Relaxed point defects in Bi2ZrO5 (Pnma)

Each is one defect in a periodic cell, named by the atoms that it adds and removes. Nearby atoms may have rearranged, and its site needn't be the most stable one. Unless it was free, the lattice is the bulk crystal's, which may come from another functional.

One interstitial Cu atom (Bi32CuO80Zr16, charge +3), loosely relaxed in r2SCAN:
129
Lattice="0 0 -12.5603 9.943 6.8454 -6.2801 9.943 -6.8454 -6.2801" pbc="T T T"
Bi 16.623 -0.278 -21.732
O 14.825 1.783 -21.454
O 18.979 -0.27 -20.948
O 16.964 1.696 -19.858
O 14.163 -3.155 -19.819
O 14.125 -0.171 -19.841
O 14.15 3.662 -19.775
O 16.783 -1.606 -19.729
Zr 14.897 1.725 -19.191
Bi 11.666 -0.129 -18.789
Bi 18.188 0.044 -18.81
Bi 11.616 -3.558 -18.714
Bi 11.665 3.273 -18.705
Zr 14.935 -1.668 -18.444
O 9.939 4.953 -18.362
O 10.056 -1.812 -18.331
O 13.077 1.665 -17.975
O 12.879 -1.687 -17.819
O 15.752 0.237 -17.824
O 7.91 -1.761 -16.762
O 10.811 -3.707 -16.659
O 10.798 0.138 -16.679
O 7.858 5.161 -16.716
O 8.03 -5.276 -16.558
O 8.115 1.609 -16.595
O 10.84 3.187 -16.648
O 14.983 -1.72 -16.224
Zr 9.97 -1.778 -16.083
Zr 9.957 5.13 -16.102
Bi 6.719 3.219 -15.882
Bi 6.669 -3.637 -15.825
Bi 6.748 -0.196 -15.761
Bi 16.539 0.047 -15.722
Bi 13.202 -3.535 -15.609
Bi 13.129 -0.122 -15.622
Bi 13.199 3.308 -15.642
Zr 9.902 -5.257 -15.358
Zr 9.936 1.656 -15.335
O 14.844 1.698 -15.184
O 4.928 1.75 -15.19
O 11.832 5.138 -14.887
O 9.101 -3.296 -14.769
O 11.777 -1.764 -14.845
O 9.108 3.587 -14.791
O 12.013 -5.279 -14.727
O 9.107 -0.256 -14.737
O 12.008 1.668 -14.674
O 19.295 -0.214 -14.614
O 7.087 1.738 -13.639
O 14.041 -3.265 -13.504
O 14.033 -0.226 -13.51
O 4.112 -0.095 -13.452
O 16.903 1.721 -13.549
O 14.023 3.612 -13.522
O 6.866 -1.713 -13.429
O 16.712 -1.62 -13.359
O 9.903 -5.187 -13.084
Bi 0.979 -0.228 -13.088
O 9.879 1.694 -13.109
Zr 14.821 1.715 -12.964
Zr 5.085 1.815 -12.988
Bi 8.271 -3.402 -12.719
Bi 8.297 3.457 -12.73
Bi 8.256 0.013 -12.644
Bi 11.655 0.033 -12.482
Bi 11.686 -3.402 -12.441
Bi 11.719 3.453 -12.441
Bi 17.788 0.162 -12.279
Zr 5.103 -1.752 -12.172
Zr 14.893 -1.731 -12.171
O 10.015 -1.704 -12.06
O 10.006 5.155 -12.059
Cu 3.142 0.098 -11.652
O 13.038 1.713 -11.684
O 2.997 -1.744 -11.561
O 5.872 0.225 -11.614
O 15.714 0.199 -11.561
O 3.342 1.9 -11.6
O 5.939 3.297 -11.649
O 5.84 -3.608 -11.54
O 12.835 -1.73 -11.5
O 7.886 -1.678 -10.468
O 10.767 -3.577 -10.377
O 0.63 0.144 -10.448
O 10.776 0.253 -10.409
O 10.807 3.272 -10.371
O 7.899 5.197 -10.41
O 8.121 1.759 -10.308
O 8.066 -5.156 -10.186
O 14.957 -1.772 -9.92
O 5.035 -1.655 -9.873
Zr 9.968 5.156 -9.859
Zr 9.968 -1.645 -9.806
Bi 6.747 3.48 -9.581
Bi 6.717 -3.366 -9.484
Bi 6.76 0.068 -9.524
Bi 13.204 0.186 -9.364
Bi 13.221 -3.207 -9.267
Bi 13.228 3.591 -9.253
Zr 9.891 -5.034 -9.095
Bi 3.342 -0.138 -9.146
Zr 9.94 1.756 -9.044
O 4.821 1.617 -8.867
O 11.793 -1.611 -8.552
O 9.059 -3.143 -8.472
O 9.102 -0.144 -8.46
O 9.056 3.667 -8.499
O 11.746 5.232 -8.509
O 11.961 -5.168 -8.371
O 12.004 1.752 -8.377
O 6.997 1.668 -7.327
O 4.136 -0.258 -7.184
O 6.816 -1.672 -7.116
O 9.872 -5.012 -6.821
O 9.876 1.805 -6.81
Zr 4.96 1.698 -6.623
Bi 8.201 3.542 -6.45
Bi 8.211 -3.284 -6.394
Bi 8.199 0.113 -6.346
Bi 1.687 0.045 -6.161
Zr 5 -1.749 -5.841
O 3.122 1.681 -5.383
O 5.776 -3.662 -5.316
O 5.823 0.172 -5.277
O 5.797 3.189 -5.337
O 2.921 -1.738 -5.197
O 0.793 0.259 -4.161
O 5.058 -1.759 -3.63
Bi 3.309 0.213 -3.068

One interstitial Cu atom (Bi32CuO80Zr16, charge -1), loosely relaxed in r2SCAN:
129
Lattice="0 0 -12.5603 9.943 6.8454 -6.2801 9.943 -6.8454 -6.2801" pbc="T T T"
Bi 16.611 -0.104 -22.026
O 14.847 1.768 -21.507
O 19.034 -0.217 -20.984
O 14.132 -0.162 -19.87
O 16.971 1.74 -19.931
O 14.074 -3.197 -19.765
O 14.083 3.66 -19.819
O 16.779 -1.628 -19.654
Zr 14.901 1.741 -19.266
Bi 18.167 0.125 -18.884
Bi 11.619 -0.003 -18.836
Bi 11.672 3.381 -18.729
Bi 11.78 -3.425 -18.504
Zr 14.95 -1.616 -18.453
O 10.047 -1.788 -18.315
O 10.009 5.092 -18.34
O 13.065 1.691 -18.017
O 15.804 0.317 -17.91
O 12.865 -1.514 -17.82
O 7.859 -1.667 -16.776
O 10.622 0.292 -16.804
O 10.784 3.241 -16.678
O 7.89 5.15 -16.742
O 8.071 1.71 -16.559
O 8.063 -5.209 -16.542
O 10.771 -3.591 -16.535
O 15.055 -1.521 -16.271
Zr 9.877 -1.622 -16.113
Zr 9.951 5.15 -16.103
Bi 6.666 -3.539 -15.848
Bi 16.649 0.119 -15.791
Bi 6.703 3.324 -15.808
Bi 6.668 -0.101 -15.742
Bi 13.228 0.057 -15.735
Bi 13.195 3.44 -15.567
Zr 9.905 1.731 -15.351
Zr 9.849 -5.159 -15.3
O 14.848 1.699 -15.182
O 4.895 1.777 -15.236
Bi 12.709 -3.314 -15.002
O 11.611 -1.255 -14.862
O 9.023 -3.185 -14.798
O 9.002 -0.162 -14.759
O 9.099 3.654 -14.753
O 11.776 5.124 -14.825
O 19.062 -0.193 -14.706
O 11.99 1.757 -14.709
O 11.903 -5.471 -14.601
O 14.052 -0.259 -13.561
O 4.232 -0.222 -13.64
O 7.035 1.701 -13.623
O 16.974 1.683 -13.597
O 14.395 -3.312 -13.492
O 6.82 -1.611 -13.462
O 14.072 3.581 -13.527
O 16.784 -1.682 -13.439
O 9.805 -5.059 -13.118
Zr 4.973 1.664 -13.068
O 9.862 1.734 -13.123
Zr 14.898 1.653 -12.958
Bi 8.189 -3.291 -12.722
Bi 8.252 3.557 -12.67
Bi 11.711 -0.215 -12.61
Bi 1.669 -0.072 -12.56
Bi 18.129 0.012 -12.625
Bi 8.225 0.129 -12.638
Bi 11.669 3.237 -12.415
Bi 11.574 -3.677 -12.25
Zr 14.974 -1.774 -12.158
Zr 4.997 -1.666 -12.209
O 10.106 -1.828 -12.057
O 9.98 5.094 -12.043
O 3.188 1.496 -11.814
O 5.851 -3.576 -11.654
O 13.097 1.645 -11.701
O 12.889 -1.804 -11.609
O 2.92 -1.683 -11.574
O 15.774 0.169 -11.593
O 5.854 0.256 -11.626
O 5.798 3.265 -11.593
O 7.944 -1.725 -10.501
O 0.779 0.204 -10.451
Cu 4.217 2.618 -10.514
O 7.88 5.169 -10.451
O 10.75 0.206 -10.411
O 10.78 3.224 -10.365
O 8.141 -5.08 -10.297
O 8.072 1.77 -10.262
O 10.766 -3.57 -10.163
O 5.076 -1.684 -9.995
O 14.967 -1.75 -9.947
Zr 9.959 -1.652 -9.772
Zr 9.963 5.178 -9.814
Bi 6.739 -3.342 -9.562
Bi 6.694 0.087 -9.524
Bi 3.237 -0.041 -9.405
Bi 13.156 0.154 -9.415
Bi 6.652 3.595 -9.441
Bi 13.183 3.579 -9.303
Bi 13.185 -3.253 -9.226
Zr 9.885 1.737 -9.057
Zr 9.919 -5.114 -8.968
O 4.952 1.487 -8.901
O 11.771 5.185 -8.565
O 11.808 -1.593 -8.527
O 9.053 3.672 -8.485
O 12.017 -5.146 -8.368
O 9.015 -3.19 -8.419
O 9.119 -0.188 -8.428
O 11.996 1.732 -8.407
O 7.061 1.676 -7.318
O 4.083 -0.308 -7.236
O 6.832 -1.702 -7.123
O 9.891 -5.086 -6.785
O 9.867 1.802 -6.848
Zr 5.01 1.602 -6.652
Bi 8.263 -3.409 -6.389
Bi 8.25 3.44 -6.389
Bi 1.803 -0.186 -6.317
Bi 8.191 0.008 -6.347
Zr 5.009 -1.763 -5.906
O 3.245 1.504 -5.378
O 5.81 -3.683 -5.346
O 5.88 0.149 -5.335
O 5.905 3.177 -5.274
O 2.915 -1.789 -5.247
O 0.844 0.23 -4.101
O 5.044 -1.755 -3.707
Bi 3.193 0.15 -3.183

One interstitial Cu atom (Bi32CuO80Zr16, charge +2, atomic moments summing to 0.9 μB), loosely relaxed in r2SCAN:
129
Lattice="0 0 -12.5603 9.943 6.8454 -6.2801 9.943 -6.8454 -6.2801" pbc="T T T"
Bi 16.659 0.003 -22.094
O 14.843 1.718 -21.445
O 19.047 -0.204 -21.007
O 16.97 1.706 -19.866
O 14.07 -3.225 -19.783
O 14.075 -0.22 -19.818
O 14.066 3.636 -19.803
O 16.742 -1.673 -19.736
Zr 14.885 1.705 -19.223
Bi 18.194 0.054 -18.931
Bi 11.677 -3.448 -18.703
Bi 11.662 -0.026 -18.737
Bi 11.662 3.413 -18.712
Zr 14.905 -1.71 -18.442
O 10.029 -1.728 -18.287
O 10.028 5.138 -18.283
O 13.067 1.693 -17.975
O 15.737 0.195 -17.868
O 12.868 -1.713 -17.787
O 7.887 -1.705 -16.735
O 10.791 0.207 -16.659
O 7.885 5.135 -16.736
O 8.121 -5.143 -16.577
O 10.812 -3.627 -16.638
O 10.8 3.222 -16.641
O 8.075 1.706 -16.547
O 15 -1.752 -16.225
Zr 9.966 -1.712 -16.085
Zr 9.967 5.146 -16.086
Bi 6.717 -3.436 -15.832
Bi 6.664 0.009 -15.813
Bi 16.657 0.001 -15.805
Bi 6.672 3.402 -15.824
Bi 13.207 0.032 -15.658
Bi 13.174 -3.395 -15.557
Bi 13.2 3.449 -15.624
Zr 9.927 -5.134 -15.324
Zr 9.929 1.711 -15.343
O 4.901 1.714 -15.167
O 14.876 1.714 -15.184
O 11.795 -1.654 -14.825
O 19.03 -0.203 -14.759
O 9.081 3.624 -14.757
O 11.8 5.119 -14.835
O 9.1 -3.22 -14.734
O 9.091 -0.199 -14.744
O 12.038 1.711 -14.708
O 11.988 -5.13 -14.635
O 7.038 1.71 -13.615
O 16.993 1.715 -13.631
O 14.067 -3.214 -13.503
O 6.797 -1.74 -13.46
O 4.13 -0.205 -13.512
O 14.055 -0.211 -13.538
O 14.062 3.637 -13.531
O 16.76 -1.716 -13.427
O 9.847 -5.13 -13.071
O 10.05 1.729 -13.138
Zr 4.963 1.705 -12.954
Zr 14.91 1.712 -12.961
Bi 8.102 3.585 -12.76
Bi 8.256 -3.469 -12.667
Bi 8.086 -0.157 -12.747
Bi 18.17 0.028 -12.675
Bi 11.773 -0.074 -12.575
Bi 11.766 3.455 -12.524
Bi 11.68 -3.451 -12.423
Bi 1.734 -0.005 -12.446
Zr 4.958 -1.711 -12.158
Zr 14.944 -1.7 -12.175
O 10.007 -1.717 -12.037
O 10.009 5.134 -12.035
O 13.073 1.701 -11.77
O 3.145 1.696 -11.692
O 5.797 -3.622 -11.599
O 5.894 0.187 -11.617
O 15.779 0.217 -11.62
O 5.895 3.228 -11.621
O 2.923 -1.707 -11.507
O 12.869 -1.723 -11.519
Cu 9.431 1.694 -11.4
O 7.891 -1.66 -10.46
O 7.893 5.083 -10.457
O 10.802 -3.618 -10.369
O 0.864 0.214 -10.372
O 10.675 0.283 -10.411
O 10.683 3.141 -10.417
O 8.09 -5.146 -10.314
O 8.137 1.701 -10.076
O 5.051 -1.683 -9.943
O 14.977 -1.672 -9.95
Zr 9.965 -1.686 -9.813
Zr 9.964 5.116 -9.808
Bi 6.705 -3.467 -9.548
Bi 6.663 -0.068 -9.462
Bi 6.65 3.446 -9.49
Bi 13.18 -3.408 -9.298
Bi 3.233 0.023 -9.303
Bi 13.226 0 -9.327
Bi 13.232 3.443 -9.301
Zr 9.932 -5.134 -9.032
O 4.892 1.73 -8.884
Zr 9.973 1.708 -8.771
O 11.799 -1.671 -8.598
O 11.798 5.115 -8.595
O 9.084 -3.217 -8.491
O 11.997 -5.133 -8.383
O 9.15 -0.214 -8.357
O 9.162 3.638 -8.368
O 12.015 1.713 -8.329
O 7.037 1.714 -7.274
O 6.818 -1.67 -7.152
O 4.136 -0.201 -7.242
O 9.877 -5.124 -6.817
Zr 4.955 1.714 -6.664
O 9.899 1.715 -6.653
Bi 8.229 -3.402 -6.42
Bi 8.198 0.001 -6.317
Bi 8.197 3.468 -6.341
Bi 1.732 -0.009 -6.166
Zr 5.001 -1.711 -5.899
O 5.841 -3.627 -5.35
O 3.128 1.701 -5.405
O 5.802 0.204 -5.299
O 5.809 3.23 -5.309
O 2.932 -1.689 -5.238
O 0.857 0.199 -4.098
O 5.037 -1.752 -3.668
Bi 3.228 0.004 -3.039

One interstitial Al atom (AlBi32O80Zr16, charge +3), loosely relaxed in r2SCAN:
129
Lattice="0 0 -12.5603 9.943 6.8454 -6.2801 9.943 -6.8454 -6.2801" pbc="T T T"
Bi 16.598 0.03 -22.02
O 14.876 1.679 -21.465
O 19.218 -0.34 -21.048
O 14.18 -3.229 -19.786
O 14.136 -0.267 -19.82
O 16.963 1.71 -19.802
O 14.063 3.595 -19.829
O 17.076 -1.705 -19.608
Zr 14.88 1.672 -19.247
Bi 11.706 3.286 -18.79
Bi 11.651 -3.524 -18.674
Bi 11.689 -0.106 -18.743
Zr 14.981 -1.738 -18.421
O 10.035 5.092 -18.433
O 10.05 -1.753 -18.289
Bi 17.937 0.284 -18.26
O 13.074 1.64 -18.019
O 12.948 -1.714 -17.776
O 15.765 0.175 -17.841
O 7.887 -1.711 -16.762
O 10.798 0.207 -16.665
O 10.819 3.17 -16.72
O 7.946 5.108 -16.734
O 10.818 -3.645 -16.613
O 8.115 -5.195 -16.55
O 8.108 1.75 -16.506
Zr 10.102 5.127 -16.322
O 15.009 -1.769 -16.128
Zr 9.956 -1.703 -16.093
Bi 6.702 -3.394 -15.848
Bi 6.693 0.023 -15.812
Bi 6.701 3.435 -15.795
Bi 13.17 0.063 -15.595
Bi 13.198 3.472 -15.6
Bi 13.128 -3.346 -15.538
Zr 9.932 -5.179 -15.31
Bi 16.568 -0.298 -15.307
Zr 9.926 1.72 -15.312
O 4.933 1.668 -15.165
O 14.872 1.763 -15.125
O 11.849 5.179 -14.953
O 9.075 -3.241 -14.777
O 11.789 -1.654 -14.837
O 9.11 -0.224 -14.755
O 11.99 -5.176 -14.664
O 9.266 3.743 -14.728
O 19.085 -0.16 -14.618
O 11.982 1.721 -14.645
Al 8.867 5.143 -13.752
O 4.101 -0.243 -13.559
O 14.054 -3.189 -13.475
O 6.79 -1.775 -13.487
O 14.146 -0.185 -13.537
O 7.04 1.653 -13.505
O 16.992 1.711 -13.535
O 14.029 3.664 -13.513
O 16.739 -1.651 -13.449
O 9.879 -5.1 -13.092
O 9.848 1.669 -13.05
Zr 4.953 1.649 -12.946
Zr 14.889 1.753 -12.904
Bi 8.255 -3.441 -12.74
Bi 8.198 -0.212 -12.703
Bi 1.829 -0.075 -12.6
Bi 18.291 0.241 -12.468
Bi 11.678 3.43 -12.476
Bi 11.68 -3.406 -12.407
Bi 11.637 0.032 -12.447
O 9.88 5.161 -12.29
Zr 4.971 -1.757 -12.182
Zr 14.917 -1.673 -12.121
Bi 8.165 2.947 -12.136
O 10.03 -1.693 -12.037
O 3.142 1.643 -11.741
O 13.048 1.75 -11.707
O 5.771 -3.674 -11.591
O 5.794 0.122 -11.603
O 2.915 -1.729 -11.542
O 12.871 -1.669 -11.487
O 15.74 0.243 -11.523
O 5.859 3.165 -11.53
O 7.894 -1.71 -10.471
O 0.864 0.222 -10.5
O 10.667 3.27 -10.454
O 10.796 -3.605 -10.368
O 10.785 0.223 -10.37
O 8.077 1.696 -10.297
O 7.908 5.274 -10.343
O 8.095 -5.171 -10.248
O 5.041 -1.77 -9.929
O 14.986 -1.688 -9.894
Zr 9.954 -1.701 -9.801
Zr 9.944 5.157 -9.723
Bi 6.62 -3.597 -9.552
Bi 6.662 -0.208 -9.476
Bi 3.239 0.045 -9.374
Bi 6.535 3.249 -9.355
Bi 13.207 -3.374 -9.252
Bi 13.187 0.002 -9.332
Bi 13.223 3.465 -9.336
Zr 9.944 -5.115 -8.999
Zr 9.951 1.721 -9.012
O 4.912 1.803 -8.873
O 11.818 5.154 -8.603
O 9.112 -3.201 -8.473
O 11.806 -1.694 -8.548
O 11.993 -5.145 -8.391
O 9.079 -0.17 -8.449
O 11.991 1.755 -8.407
O 9.127 3.644 -8.437
O 4.136 -0.159 -7.274
O 7.012 1.76 -7.307
O 6.791 -1.604 -7.191
O 9.883 1.735 -6.801
O 9.895 -5.041 -6.747
Zr 4.926 1.737 -6.623
Bi 8.192 -3.231 -6.445
Bi 8.215 0.15 -6.379
Bi 8.264 3.576 -6.384
Bi 1.653 0.064 -6.222
Zr 4.946 -1.66 -5.928
O 3.094 1.696 -5.41
O 5.816 -3.563 -5.345
O 2.874 -1.679 -5.262
O 5.798 0.248 -5.297
O 5.808 3.261 -5.277
O 0.72 0.203 -4.156
O 5.02 -1.686 -3.67
Bi 3.28 0.028 -3.123

One interstitial Al atom (AlBi32O80Zr16, charge +1), loosely relaxed in r2SCAN:
129
Lattice="0 0 -12.5603 9.943 6.8454 -6.2801 9.943 -6.8454 -6.2801" pbc="T T T"
Bi 16.624 0.002 -22.011
O 14.831 1.71 -21.488
O 19.156 -0.333 -21.007
O 16.911 1.753 -19.96
O 14.192 -3.204 -19.802
O 14.194 -0.221 -19.813
O 14.019 3.622 -19.835
O 16.997 -1.742 -19.614
Zr 14.895 1.727 -19.259
Bi 11.703 3.397 -18.813
Bi 11.688 -3.389 -18.723
Bi 11.682 -0.001 -18.689
Zr 15.082 -1.681 -18.449
Bi 18.127 0.751 -18.396
O 9.999 5.078 -18.377
O 10.052 -1.71 -18.286
O 13.093 1.717 -18.011
O 12.955 -1.704 -17.81
O 15.821 0.277 -17.812
O 10.854 -3.637 -16.661
O 7.9 -1.777 -16.733
O 10.856 3.193 -16.679
O 7.922 5.105 -16.704
O 10.823 0.214 -16.634
O 8.099 -5.18 -16.503
O 8.208 1.877 -16.527
Zr 10.079 5.122 -16.261
O 15.016 -1.708 -16.206
Zr 9.96 -1.736 -16.094
Bi 6.718 -3.459 -15.785
Bi 6.605 -0.065 -15.797
Bi 6.725 3.386 -15.76
Bi 13.154 -3.412 -15.597
Bi 16.562 -0.069 -15.56
Bi 13.166 -0.006 -15.561
Bi 13.175 3.415 -15.617
Zr 9.967 -5.176 -15.323
Zr 9.918 1.733 -15.304
O 4.907 1.623 -15.156
O 14.881 1.702 -15.152
O 11.85 5.15 -14.926
O 9.184 -3.272 -14.77
O 11.807 -1.719 -14.84
O 9.109 -0.226 -14.781
O 12.057 -5.161 -14.706
O 9.249 3.788 -14.663
O 19.125 -0.224 -14.621
O 12.007 1.722 -14.637
O 6.352 -1.299 -13.775
Al 8.8 5.183 -13.648
O 14.121 -3.222 -13.522
O 3.912 -0.153 -13.492
O 14.111 -0.212 -13.512
O 6.997 1.679 -13.55
O 16.968 1.681 -13.528
O 14.06 3.609 -13.531
O 16.783 -1.69 -13.388
O 10.065 -5.194 -13.162
O 9.874 1.667 -13.068
Zr 4.921 1.688 -12.95
Zr 14.886 1.713 -12.911
Bi 8.124 -0.305 -12.798
Bi 8.26 -3.189 -12.646
Bi 18.201 0.012 -12.574
Bi 1.751 0.055 -12.55
Bi 11.638 3.391 -12.493
Bi 11.701 -3.454 -12.405
Bi 11.634 0.002 -12.413
Zr 4.896 -1.676 -12.244
Bi 8.135 2.883 -12.15
O 9.885 5.153 -12.233
Zr 14.946 -1.721 -12.126
O 10.111 -1.767 -11.935
O 5.877 -3.54 -11.678
O 3.106 1.732 -11.72
O 13.03 1.719 -11.698
O 5.729 0.205 -11.571
O 2.877 -1.716 -11.542
O 12.896 -1.712 -11.487
O 15.742 0.2 -11.527
O 5.868 3.189 -11.518
O 7.909 -1.736 -10.46
O 0.856 0.21 -10.438
O 10.675 3.234 -10.45
O 10.818 -3.668 -10.327
O 10.801 0.203 -10.347
O 7.883 5.13 -10.308
O 8.065 1.737 -10.248
O 8.041 -5.237 -10.038
O 5.041 -1.724 -9.95
O 14.972 -1.721 -9.891
Zr 9.98 -1.729 -9.761
Zr 9.901 5.137 -9.772
Bi 6.628 -3.404 -9.53
Bi 6.649 -0.023 -9.537
Bi 3.27 -0.004 -9.377
Bi 13.192 3.45 -9.381
Bi 13.236 -3.381 -9.284
Bi 13.214 0 -9.314
Bi 6.589 3.46 -9.321
Zr 9.948 1.706 -8.979
Zr 9.946 -5.129 -8.944
O 4.954 1.705 -8.896
O 11.789 5.114 -8.601
O 11.833 -1.724 -8.547
O 11.997 -5.16 -8.353
O 9.102 -3.216 -8.439
O 9.095 -0.198 -8.446
O 11.995 1.758 -8.401
O 9.148 3.6 -8.399
O 4.108 -0.219 -7.29
O 7.041 1.705 -7.308
O 6.809 -1.718 -7.176
O 9.873 -5.081 -6.756
O 9.893 1.672 -6.767
Zr 4.952 1.684 -6.664
Bi 8.193 -3.4 -6.384
Bi 8.19 -0.001 -6.389
Bi 8.26 3.419 -6.313
Bi 1.72 0.001 -6.244
Zr 4.955 -1.716 -5.928
O 5.797 0.186 -5.389
O 3.126 1.659 -5.426
O 5.801 -3.62 -5.302
O 5.819 3.205 -5.268
O 2.897 -1.764 -5.25
O 0.746 0.192 -4.15
O 5.029 -1.656 -3.697
Bi 3.194 0.013 -3.094

One interstitial Al atom (AlBi32O80Zr16, charge +2, atomic moments summing to 0.8 μB), relaxed in r2SCAN:
129
Lattice="0 0 -12.5603 9.943 6.8454 -6.2801 9.943 -6.8454 -6.2801" pbc="T T T"
Bi 16.605 0.089 -22.106
O 14.858 1.724 -21.476
O 19.052 -0.16 -20.98
O 14.2 -3.194 -20.004
O 16.959 1.694 -19.875
O 14.097 -0.195 -19.814
O 14.052 3.649 -19.836
O 16.841 -1.665 -19.683
Zr 14.872 1.75 -19.237
Bi 18.199 0.091 -18.909
Bi 11.566 0.22 -18.763
Bi 11.652 3.564 -18.8
Bi 11.634 -3.317 -18.692
Zr 15.025 -1.638 -18.607
O 10.069 -1.679 -18.299
O 10.072 5.303 -18.344
O 13.029 1.805 -18.013
O 15.712 0.221 -17.841
O 13.135 -2.16 -17.724
Al 14.349 -3.747 -16.897
O 7.85 -1.694 -16.804
O 10.683 0.331 -16.746
O 10.721 3.315 -16.713
O 7.913 5.127 -16.746
O 10.796 -3.537 -16.569
O 8.073 1.829 -16.598
O 8.072 -5.14 -16.547
O 15.065 -2.054 -16.278
Zr 9.847 -1.592 -16.12
Zr 9.972 5.204 -16.056
Bi 6.655 -3.36 -15.802
Bi 6.666 0.061 -15.833
Bi 16.64 0.102 -15.816
Bi 13.204 0.138 -15.664
Bi 6.691 3.52 -15.675
Bi 13.202 3.542 -15.633
Zr 9.85 -5.097 -15.3
O 4.917 1.67 -15.305
Zr 9.908 1.792 -15.339
O 14.825 1.698 -15.206
Bi 12.633 -3.2 -14.972
O 11.823 5.204 -14.868
O 9.034 -3.151 -14.762
O 11.565 -1.252 -14.803
O 18.998 -0.278 -14.753
O 8.975 -0.104 -14.825
O 12.01 1.743 -14.754
O 9.118 3.699 -14.71
O 11.922 -5.329 -14.576
O 7.048 1.691 -13.682
O 14.052 -0.261 -13.588
O 16.946 1.659 -13.63
O 14.092 3.615 -13.561
O 6.793 -1.667 -13.491
O 4.122 -0.186 -13.542
O 14.205 -3.324 -13.35
O 16.785 -1.888 -13.432
O 9.822 -5.036 -13.07
Zr 4.994 1.685 -13.144
O 9.873 1.747 -13.129
Zr 14.873 1.665 -12.975
Bi 8.15 -3.322 -12.693
Bi 18.163 -0.168 -12.691
Bi 8.197 0.077 -12.715
Bi 8.285 3.501 -12.592
Bi 11.665 -0.154 -12.514
Bi 11.69 3.268 -12.469
Bi 1.674 0.086 -12.434
Bi 11.533 -3.636 -12.22
Zr 4.982 -1.68 -12.218
Zr 14.94 -1.763 -12.13
O 10.078 -1.834 -12.009
O 10.01 5.057 -12.048
O 5.759 3.151 -11.766
O 5.895 0.215 -11.693
O 13.099 1.67 -11.726
O 5.822 -3.599 -11.648
O 2.907 -1.705 -11.553
O 12.868 -1.734 -11.552
O 15.74 0.171 -11.622
O 3.358 1.94 -11.608
O 7.881 -1.679 -10.466
O 10.804 0.146 -10.362
O 0.833 0.302 -10.375
O 10.83 3.167 -10.4
O 7.932 5.122 -10.434
O 8.057 -5.183 -10.252
O 8.16 1.692 -10.291
O 10.666 -3.674 -10.236
O 14.961 -1.758 -9.958
O 5.046 -1.696 -10.008
Zr 9.929 -1.716 -9.761
Zr 9.997 5.099 -9.808
Bi 6.677 0.154 -9.627
Bi 6.686 -3.311 -9.521
Bi 3.254 0.109 -9.386
Bi 13.186 -3.377 -9.325
Bi 13.14 0.012 -9.346
O 4.879 1.922 -9.278
Bi 13.195 3.453 -9.335
Zr 9.928 1.683 -9.063
Bi 6.922 3.615 -9.149
Zr 9.888 -5.194 -8.972
O 11.8 -1.73 -8.558
O 9.072 -0.244 -8.468
O 11.782 5.116 -8.54
O 11.995 -5.17 -8.366
O 9.034 -3.27 -8.403
O 12.009 1.677 -8.363
O 9.177 3.578 -8.43
O 4.213 -0.149 -7.362
O 7.019 1.699 -7.277
O 6.811 -1.819 -7.172
O 9.827 -5.276 -6.793
O 9.923 1.58 -6.786
Zr 4.96 1.652 -6.552
Bi 8.157 -3.583 -6.367
Bi 8.173 -0.184 -6.446
Bi 1.753 -0.147 -6.258
Bi 8.177 3.204 -6.083
Zr 5.003 -1.772 -5.93
O 5.848 0.142 -5.354
O 5.835 -3.667 -5.348
O 2.938 -1.742 -5.31
O 3.191 1.481 -5.348
O 5.963 3.191 -5.234
O 0.841 0.166 -4.105
O 5.031 -1.759 -3.71
Bi 3.181 0.037 -3.102
